Relaxed crystal structures

Na2Si3O7·H2O (P21/c), relaxed in r2SCAN+rVV10:
{"group": "P2_1/c", "cell": {"a": 7.269, "b": 12.646, "c": 9.003, "beta": 119.37}, "sites": [["Na", "4e", 0.1431, 0.1687, 0.4939], ["Na", "4e", 0.2941, 0.5768, 0.9656], ["H", "4e", 0.1979, 0.0974, 0.8247], ["H", "4e", 0.1545, 0.0018, 0.7039], ["Si", "4e", 0.224, 0.63, 0.5656], ["Si", "4e", 0.254, 0.1045, 0.1814], ["Si", "4e", 0.3611, 0.6964, 0.3142], ["O", "4e", 0.0195, 0.1583, 0.0663], ["O", "4e", 0.1129, 0.0774, 0.7068], ["O", "4e", 0.2087, 0.616, 0.1739], ["O", "4e", 0.2587, 0.5041, 0.5822], ["O", "4e", 0.2894, 0.68, 0.7517], ["O", "4e", 0.3238, 0.0881, 0.3744], ["O", "4e", 0.3685, 0.6868, 0.4984], ["O", "4e", 0.3919, 0.19, 0.1388]]}

Be4Si2O7(OH)2 (Cmc21), relaxed in r2SCAN+rVV10:
{"group": "Cmc2_1", "cell": {"a": 8.664, "b": 15.101, "c": 4.548}, "sites": [["Si", "8b", 0.3257, 0.1135, 0.654], ["Be", "8b", 0.1711, 0.0536, 0.1573], ["Be", "8b", 0.3272, 0.2209, 0.1525], ["O", "8b", 0.2931, 0.1238, 0.0043], ["O", "8b", 0.2053, 0.0432, 0.5085], ["O", "8b", 0.2962, 0.21, 0.5038], ["O", "4a", 0, 0.5812, 0.5877], ["O", "4a", 0, 0.2411, 0.5894], ["O", "4a", 0, 0.0922, 0.0996], ["H", "4a", 0, 0.136, 0.9439], ["H", "4a", 0, 0.1978, 0.4318]]}

AlSi2O5(OH) (P-1), relaxed in r2SCAN+rVV10:
{"group": "P-1", "cell": {"a": 5.138, "b": 5.155, "c": 9.224, "alpha": 96.18, "beta": 100.64, "gamma": 59.95}, "sites": [["Al", "2i", 0.333, 0.3337, 0.0001], ["Si", "2i", 0.7497, 0.9944, 0.2954], ["Si", "2i", 0.4375, 0.6517, 0.2965], ["O", "2i", 0.6498, 0.0035, 0.1167], ["O", "2i", 0.4247, 0.6165, 0.1174], ["O", "2i", 0.0346, 0.3868, 0.1104], ["O", "2i", 0.6736, 0.7701, 0.3641], ["O", "2i", 0.5562, 0.3278, 0.3628], ["O", "2i", 0.1057, 0.8965, 0.336], ["H", "2i", 0.0495, 0.222, 0.158]]}

Si2O3(OH)2 (Ccc2), relaxed in r2SCAN+rVV10:
{"group": "Ccc2", "cell": {"a": 6.419, "b": 13.604, "c": 4.83}, "sites": [["Si", "8d", 0.1385, 0.1471, 0.5], ["O", "4c", 0.25, 0.25, 0.569], ["O", "8d", 0.0753, 0.1408, 0.1769], ["O", "8d", 0.2937, 0.0548, 0.5505], ["H", "8d", 0.3078, 0.0247, 0.7332]]}

Si(OH)4 (I41/a), relaxed in r2SCAN+rVV10:
{"group": "I4_1/a", "origin": 1, "cell": {"a": 8.826, "c": 4.093}, "sites": [["Si", "4a", 0, 0, 0], ["O", "16f", 0.8739, 0.0941, 0.2076], ["H", "16f", 0.8988, 0.1909, 0.3149]]}

Si(OH)4 (I-4), relaxed in r2SCAN+rVV10:
{"group": "I-4", "cell": {"a": 6.451, "c": 4.234}, "sites": [["Si", "2a", 0, 0, 0], ["O", "8g", 0.2138, 0.0252, 0.201], ["H", "8g", 0.2907, 0.8977, 0.2544]]}

Si9O16(OH)4 (I-4), relaxed in r2SCAN+rVV10:
{"group": "I-4", "cell": {"a": 11.658, "c": 6.625}, "sites": [["Si", "8g", 0.4199, 0.795, -0.0055], ["Si", "8g", 0.1152, 0.209, 0.235], ["Si", "2d", 0, 0.5, 0.75], ["O", "8g", 0.0897, 0.1282, 0.04], ["O", "8g", 0.4991, 0.8863, 0.1126], ["O", "8g", 0.3405, 0.727, 0.1531], ["O", "8g", 0.5045, 0.7064, 0.8817], ["O", "8g", 0.3401, 0.8607, 0.8324], ["H", "8g", 0.0082, 0.1247, -0.0019]]}

Si2O3(OH)2·2H2O (Cc), relaxed in r2SCAN+rVV10:
{"group": "Cc", "cell": {"a": 4.89, "b": 18.135, "c": 7.89, "beta": 89.73}, "sites": [["Si", "4a", 0.884, 0.1924, 0.197], ["Si", "4a", 0.8736, 0.2245, 0.8144], ["O", "4a", -0.0208, 0.2096, 0.0047], ["O", "4a", 0.0694, 0.2413, 0.3233], ["O", "4a", 0.0692, 0.2845, 0.7245], ["O", "4a", 0.9012, 0.1049, 0.2384], ["O", "4a", 0.8789, 0.1485, 0.705], ["O", "4a", 0.391, 0.0473, 0.3277], ["O", "4a", 0.3848, 0.0812, 0.66], ["H", "4a", 0.3888, 0.0551, 0.4517], ["H", "4a", 0.3808, 0.0371, 0.7333], ["H", "4a", 0.0825, 0.0837, 0.2635], ["H", "4a", 0.5663, 0.0679, 0.2904], ["H", "4a", 0.7013, 0.124, 0.6869], ["H", "4a", 0.207, 0.1053, 0.6759]]}

Si4O7(OH)2 (C2/c), relaxed in r2SCAN+rVV10:
{"group": "C2/c", "cell": {"a": 10.133, "b": 10.628, "c": 14.863, "beta": 117.69}, "sites": [["Si", "4e", 0, 0.2031, 0.25], ["Si", "4e", 0, 0.6161, 0.25], ["Si", "8f", 0.3138, 0.9143, 0.2842], ["Si", "8f", 0.2213, 0.0197, 0.4287], ["Si", "8f", 0.9876, 0.8198, 0.3863], ["O", "8f", 0.1201, 0.9181, 0.4486], ["O", "8f", 0.117, 0.1177, 0.3412], ["O", "8f", 0.3357, 0.9516, 0.396], ["O", "8f", 0.8617, 0.8885, 0.2858], ["O", "8f", 0.0531, 0.7016, 0.3512], ["O", "8f", 0.0888, 0.2907, 0.2071], ["O", "8f", 0.3605, 0.0305, 0.2356], ["O", "8f", 0.3126, 0.0942, 0.5362], ["O", "8f", 0.9142, 0.7729, 0.4569], ["H", "8f", 0.3839, 0.1533, 0.5324], ["H", "8f", 0.8298, 0.8231, 0.4525]]}

Si2O3(OH)2·2H2O (Cc), relaxed in r2SCAN+rVV10:
{"group": "Cc", "cell": {"a": 4.885, "b": 17.968, "c": 8.178, "beta": 88.53}, "sites": [["Si", "4a", 0.888, 0.1916, 0.19], ["Si", "4a", 0.8729, 0.2388, 0.8354], ["O", "4a", -0.0286, 0.2349, 0.0222], ["O", "4a", 0.0656, 0.2281, 0.3335], ["O", "4a", 0.0682, 0.2962, 0.7352], ["O", "4a", 0.9241, 0.1025, 0.1708], ["O", "4a", 0.8896, 0.1568, 0.7515], ["O", "4a", 0.4128, 0.0427, 0.0758], ["O", "4a", 0.3964, 0.0842, 0.7541], ["H", "4a", 0.3937, 0.0644, 0.8664], ["H", "4a", 0.4041, -0.0069, 0.1275], ["H", "4a", 0.1062, 0.0825, 0.1388], ["H", "4a", 0.5853, 0.0636, 0.1126], ["H", "4a", 0.7142, 0.1306, 0.7397], ["H", "4a", 0.2209, 0.1099, 0.7436]]}

Si2O3(OH)2·2H2O (Pna21), relaxed in r2SCAN+rVV10:
{"group": "Pna2_1", "cell": {"a": 18.185, "b": 4.884, "c": 7.91}, "sites": [["Si", "4a", 0.1936, 0.5036, 0.197], ["Si", "4a", 0.2231, 0.4949, 0.8139], ["O", "4a", 0.2093, 0.5989, 0.0048], ["O", "4a", 0.2437, 0.6888, 0.3211], ["O", "4a", 0.2833, 0.6884, 0.7237], ["O", "4a", 0.1068, 0.5212, 0.2418], ["O", "4a", 0.1471, 0.5049, 0.7062], ["O", "4a", 0.0488, 0.011, 0.3298], ["O", "4a", 0.0792, 1.0118, 0.6627], ["H", "4a", 0.0553, 0.0112, 0.4539], ["H", "4a", 0.0348, 1.0036, 0.7347], ["H", "4a", 0.0856, 0.7029, 0.2669], ["H", "4a", 0.0695, 0.1862, 0.2929], ["H", "4a", 0.1218, 0.3285, 0.6889], ["H", "4a", 0.1041, 0.8358, 0.6792]]}

Si2O3(OH)2·2H2O (Fdd2), relaxed in r2SCAN+rVV10:
{"group": "Fdd2", "cell": {"a": 8.471, "b": 32.988, "c": 4.832}, "sites": [["Si", "16b", 0.1635, 0.0166, 0], ["O", "8a", 0, 0, 0.1315], ["O", "16b", 0.3016, 0.0098, 0.2255], ["O", "16b", 0.1572, 0.0648, -0.0576], ["O", "16b", 0.1494, 0.1041, 0.4524], ["H", "16b", 0.2391, 0.12, 0.5213], ["H", "16b", 0.1827, 0.0912, 0.2804], ["H", "16b", 0.1431, 0.076, 0.755]]}
